Relaxed surfaces of NaSr5Ni8Zn2Si2 (P-3m1)

Miller indices refer to the conventional cell with roughly a = 4.1 Å, c = 27.3 Å. A slab's termination, or an adsorbate's site, needn't be the most stable one. Unless it was free, the lattice is the bulk crystal's, which may come from another functional.

A (0001) slab (1 Na, 8 Ni, 2 Si, 5 Sr and 2 Zn atoms), relaxed in r2SCAN+rVV10 with the first 12 atoms held:
18
Lattice="4.0634 0 0 -2.0317 3.519 0 0 0 39.3742" pbc="T T F"
Ni 2.032 1.173 13.289
Zn 0 0 13.64
Ni 0 2.346 13.955
Sr 2.032 1.173 16.232
Ni 0 0 18.492
Si 0 2.346 18.821
Ni 2.032 1.173 19.145
Sr 0 0 21.416
Ni 0 2.346 23.688
Si 2.032 1.173 24.011
Ni 0 0 24.341
Sr 0 2.346 26.601
Na 0 0 7.841
Sr 0 2.346 11.171
Ni 2.032 1.173 28.863
Zn 0 0 29.187
Ni 0 2.346 29.566
Sr 2.032 1.173 31.648

A (11-20) slab (6 Na, 48 Ni, 12 Si, 30 Sr and 12 Zn atoms), relaxed in r2SCAN+rVV10:
108
Lattice="7.038 0 0 0 27.4329 0 0 0 25.5585" pbc="T T F"
Sr 5.936 3.69 7.274
Sr 1.102 23.743 7.274
Sr 1.137 8.645 7.357
Sr 5.901 18.788 7.357
Zn 3.514 6.031 7.539
Sr 3.519 13.716 7.46
Zn 3.524 21.402 7.539
Ni 1.143 5.792 7.706
Ni 5.889 6.323 7.717
Ni 1.149 21.11 7.717
Ni 5.895 21.641 7.706
Ni 3.528 10.898 7.924
Si 5.852 11.149 7.95
Ni 1.143 11.406 7.932
Ni 5.895 16.027 7.932
Si 1.186 16.284 7.95
Ni 3.51 16.535 7.924
Na 3.519 0 8.092
Sr 2.352 3.531 9.509
Sr 4.686 23.902 9.509
Ni 4.671 5.597 9.633
Sr 4.677 8.544 9.609
Sr 2.361 18.889 9.609
Ni 2.367 21.836 9.633
Na 0 0 9.656
Zn 7.032 5.95 9.729
Ni 2.361 6.294 9.66
Sr 0 13.716 9.677
Ni 4.677 21.139 9.66
Zn 0.006 21.482 9.729
Si 2.339 11.114 9.843
Si 4.699 16.318 9.843
Ni 7.021 10.708 9.864
Ni 4.693 11.52 9.88
Ni 2.345 15.913 9.88
Ni 0.017 16.725 9.864
Sr 5.851 3.425 11.679
Zn 3.514 5.877 11.726
Sr 1.187 8.483 11.747
Sr 5.851 18.95 11.747
Zn 3.524 21.556 11.726
Sr 1.187 24.008 11.679
Na 3.519 0 11.838
Ni 1.164 5.555 11.755
Ni 5.859 6.192 11.768
Ni 3.511 10.726 11.797
Si 5.861 11.09 11.803
Ni 1.168 11.448 11.801
Sr 3.519 13.716 11.779
Ni 5.869 15.985 11.801
Si 1.177 16.343 11.803
Ni 3.527 16.707 11.797
Ni 1.179 21.241 11.768
Ni 5.874 21.878 11.755
Na 0 0 13.72
Ni 4.683 5.555 13.803
Zn 7.033 5.877 13.833
Ni 2.34 6.192 13.79
Sr 4.706 8.483 13.812
Ni 7.03 10.726 13.762
Si 2.342 11.09 13.755
Ni 4.687 11.448 13.758
Sr 0 13.716 13.779
Ni 2.35 15.985 13.758
Si 4.696 16.343 13.755
Ni 0.008 16.707 13.762
Sr 2.332 18.95 13.812
Ni 4.698 21.241 13.79
Zn 0.005 21.556 13.833
Ni 2.355 21.878 13.803
Sr 2.332 3.425 13.879
Sr 4.706 24.008 13.879
Ni 3.502 10.708 15.695
Si 5.858 11.114 15.716
Ni 1.174 11.52 15.679
Ni 5.864 15.913 15.679
Si 1.18 16.318 15.716
Ni 3.536 16.725 15.695
Zn 3.513 5.95 15.829
Zn 3.525 21.482 15.829
Na 3.519 0 15.903
Ni 1.152 5.597 15.926
Ni 5.88 6.294 15.899
Sr 1.158 8.544 15.949
Sr 3.519 13.716 15.882
Sr 5.88 18.889 15.949
Ni 1.158 21.139 15.899
Ni 5.886 21.836 15.926
Sr 5.871 3.531 16.049
Sr 1.167 23.902 16.049
Na 0 0 17.466
Ni 0.009 10.898 17.635
Si 2.333 11.149 17.609
Ni 4.662 11.406 17.626
Ni 2.376 16.027 17.626
Si 4.705 16.284 17.609
Ni 7.029 16.535 17.635
Ni 2.37 6.323 17.841
Ni 4.668 21.11 17.841
Ni 4.662 5.792 17.852
Ni 2.376 21.641 17.852
Zn 7.033 6.031 18.019
Zn 0.005 21.402 18.019
Sr 0 13.716 18.098
Sr 4.656 8.645 18.201
Sr 2.382 18.788 18.201
Sr 2.417 3.69 18.284
Sr 4.621 23.743 18.284

A (11-22) slab (6 Na, 48 Ni, 12 Si, 30 Sr and 12 Zn atoms), relaxed in r2SCAN+rVV10 with the first 44 atoms held:
108
Lattice="7.038 0 0 0 27.7322 0 0 0 28.4548" pbc="T T F"
Ni 4.692 4.934 12.032
Sr 5.865 18.399 11.972
Zn 0 5.281 12.083
Ni 2.346 5.592 12.129
Ni 1.173 20.652 12.306
Zn 3.519 20.963 12.352
Ni 5.865 21.31 12.404
Sr 4.692 7.845 12.463
Sr 1.173 23.418 12.716
Ni 0 10.08 12.794
Si 2.346 10.406 12.842
Ni 4.692 10.726 12.89
Sr 0 12.973 13.223
Na 3.519 26.839 13.223
Ni 2.346 15.22 13.555
Si 4.692 15.54 13.603
Sr 5.865 2.528 13.729
Ni 0 15.866 13.651
Ni 1.173 4.636 14.041
Sr 2.346 18.102 13.982
Zn 3.519 4.983 14.093
Ni 5.865 5.294 14.139
Ni 4.692 20.354 14.316
Zn 0 20.665 14.362
Ni 2.346 21.013 14.413
Sr 1.173 7.547 14.473
Sr 4.692 23.12 14.725
Ni 3.519 9.782 14.804
Si 5.865 10.108 14.852
Ni 1.173 10.429 14.899
Sr 3.519 12.675 15.232
Na 0 26.541 15.232
Ni 5.865 14.922 15.565
Si 1.173 15.242 15.612
Sr 2.346 2.231 15.739
Ni 3.519 15.569 15.661
Sr 5.865 17.804 15.992
Ni 4.692 4.338 16.051
Zn 0 4.686 16.103
Ni 2.346 4.997 16.149
Ni 1.173 20.057 16.326
Zn 3.519 20.367 16.372
Ni 5.865 20.715 16.423
Sr 4.692 7.249 16.482
Sr 2.442 3.806 7.332
Zn 0.002 6.022 7.935
Ni 4.674 5.749 8.065
Sr 4.662 8.628 8.111
Ni 2.376 6.316 8.162
Ni 0.013 10.785 8.981
Si 2.338 11.025 9.038
Sr 7.037 13.648 8.953
Ni 4.666 11.283 9.063
Na 3.185 27.597 9.422
Sr 5.878 3.236 9.488
Ni 2.372 15.87 9.743
Sr 2.369 18.697 9.656
Si 4.699 16.132 9.802
Ni 7.022 16.381 9.822
Ni 1.152 5.286 9.945
Zn 3.522 5.635 10.086
Ni 5.891 5.956 10.076
Sr 1.156 8.216 10.331
Ni 4.67 20.911 10.341
Zn 7.035 21.232 10.275
Ni 2.362 21.466 10.418
Sr 4.627 23.589 10.356
Ni 3.505 10.301 10.868
Si 5.862 10.712 10.909
Ni 1.181 11.121 11.003
Sr 3.521 13.305 11.128
Na 6.83 27.149 11.347
Sr 2.339 2.877 11.615
Ni 5.855 15.423 11.634
Si 1.174 15.837 11.67
Ni 3.531 16.249 11.76
Ni 7.026 9.4 16.695
Si 2.345 9.812 16.785
Ni 4.702 10.225 16.821
Sr 1.18 22.772 16.84
Na 3.727 26.231 17.108
Sr 7.036 12.343 17.327
Ni 2.338 14.528 17.452
Si 4.695 14.936 17.546
Ni 0.014 15.347 17.587
Ni 1.157 4.182 18.037
Sr 5.93 2.059 18.099
Ni 5.887 4.738 18.114
Sr 2.363 17.433 18.124
Zn 3.522 4.417 18.18
Ni 4.666 19.692 18.379
Zn 7.035 20.013 18.369
Ni 2.367 20.362 18.51
Ni 3.535 9.268 18.633
Si 5.858 9.517 18.653
Ni 1.147 9.778 18.712
Sr 1.15 6.952 18.799
Sr 4.679 22.412 18.967
Na 0.334 25.783 19.033
Ni 5.891 14.365 19.392
Si 1.181 14.623 19.416
Sr 3.52 12.001 19.502
Ni 3.506 14.863 19.474
Sr 5.895 17.02 20.344
Ni 1.143 19.332 20.292
Ni 5.883 19.899 20.39
Zn 3.517 19.626 20.52
Sr 1.077 21.842 21.123

A (11-23) slab (6 Na, 48 Ni, 12 Si, 30 Sr and 12 Zn atoms), relaxed in r2SCAN+rVV10 with the first 55 atoms held:
108
Lattice="7.038 0 0 3.519 28.1019 0 0 0 29.7663" pbc="T T F"
Sr 3.519 12.949 11.908
Ni 4.692 4.575 12.129
Sr 4.692 23.403 12.15
Zn 7.038 4.918 12.205
Ni 2.346 5.225 12.273
Ni 5.865 15.167 12.401
Si 8.211 15.483 12.471
Ni 3.519 15.804 12.542
Sr 4.692 7.448 12.767
Na 7.038 26.78 12.9
Sr 5.865 18.01 13.033
Ni 7.038 9.654 13.257
Si 2.346 9.975 13.329
Ni 4.692 10.291 13.399
Ni 8.211 20.233 13.527
Sr 5.865 2.054 13.65
Zn 3.519 20.54 13.595
Ni 5.865 20.883 13.671
Sr 7.038 12.509 13.891
Ni 1.173 4.134 14.112
Sr 8.211 22.963 14.133
Zn 3.519 4.477 14.188
Ni 5.865 4.784 14.256
Ni 2.346 14.726 14.384
Si 4.692 15.042 14.454
Ni 7.038 15.364 14.526
Sr 1.173 7.007 14.75
Na 3.519 26.339 14.883
Sr 2.346 17.57 15.016
Ni 3.519 9.213 15.24
Si 5.865 9.535 15.312
Ni 8.211 9.851 15.382
Ni 4.692 19.793 15.51
Sr 2.346 1.614 15.633
Zn 7.038 20.1 15.578
Ni 9.384 20.442 15.654
Sr 3.519 12.068 15.875
Ni 4.692 3.694 16.095
Sr 4.692 22.522 16.116
Zn 7.038 4.036 16.172
Ni 2.346 4.343 16.24
Ni 5.865 14.285 16.367
Si 8.211 14.601 16.438
Ni 3.519 14.923 16.509
Sr 4.692 6.566 16.734
Na 7.038 25.899 16.866
Sr 5.865 17.129 16.999
Ni 7.038 8.772 17.224
Si 2.346 9.094 17.295
Ni 4.692 9.41 17.365
Ni 8.211 19.352 17.493
Sr 5.865 1.173 17.617
Zn 3.519 19.659 17.561
Ni 5.865 20.002 17.638
Sr 7.038 11.627 17.858
Sr 2.45 3.782 7.37
Zn 7.042 5.954 8.119
Ni 4.675 5.679 8.231
Ni 2.378 6.231 8.368
Sr 4.66 8.548 8.487
Na 6.763 27.841 9.142
Sr 5.884 3.067 9.474
Ni 7.051 10.634 9.507
Si 2.339 10.874 9.585
Ni 4.665 11.132 9.631
Sr 7.034 13.491 9.673
Ni 1.155 5.078 10.074
Zn 3.524 5.418 10.24
Ni 5.893 5.738 10.251
Ni 2.355 15.656 10.525
Si 4.697 15.92 10.612
Sr 1.154 7.974 10.666
Ni 7.033 16.204 10.656
Sr 2.38 18.508 10.762
Na 10.381 27.3 11.089
Ni 3.504 10.004 11.349
Si 5.861 10.418 11.424
Ni 8.218 10.824 11.549
Sr 2.346 2.552 11.564
Ni 4.667 20.726 11.591
Zn 7.038 20.999 11.552
Ni 9.401 21.248 11.724
Ni 1.154 3.321 18.039
Zn 3.517 3.573 18.213
Ni 5.889 3.851 18.174
Ni 2.34 13.746 18.214
Sr 8.212 22.033 18.238
Si 4.697 14.154 18.342
Ni 7.053 14.564 18.416
Na 3.709 25.351 18.64
Sr 1.138 6.065 19.004
Ni 3.524 8.37 19.109
Sr 2.362 16.59 19.083
Si 5.86 8.655 19.154
Ni 1.164 8.917 19.241
Ni 4.666 18.811 19.503
Zn 7.037 19.173 19.534
Ni 9.406 19.491 19.702
Sr 3.522 11.075 20.097
Ni 5.893 13.424 20.129
Si 8.22 13.688 20.178
Ni 3.506 13.927 20.257
Sr 4.673 21.442 20.312
Sr 5.899 15.98 21.301
Ni 8.18 18.266 21.371
Ni 5.88 18.839 21.527
Zn 3.517 18.544 21.631
Sr 8.129 20.606 22.506
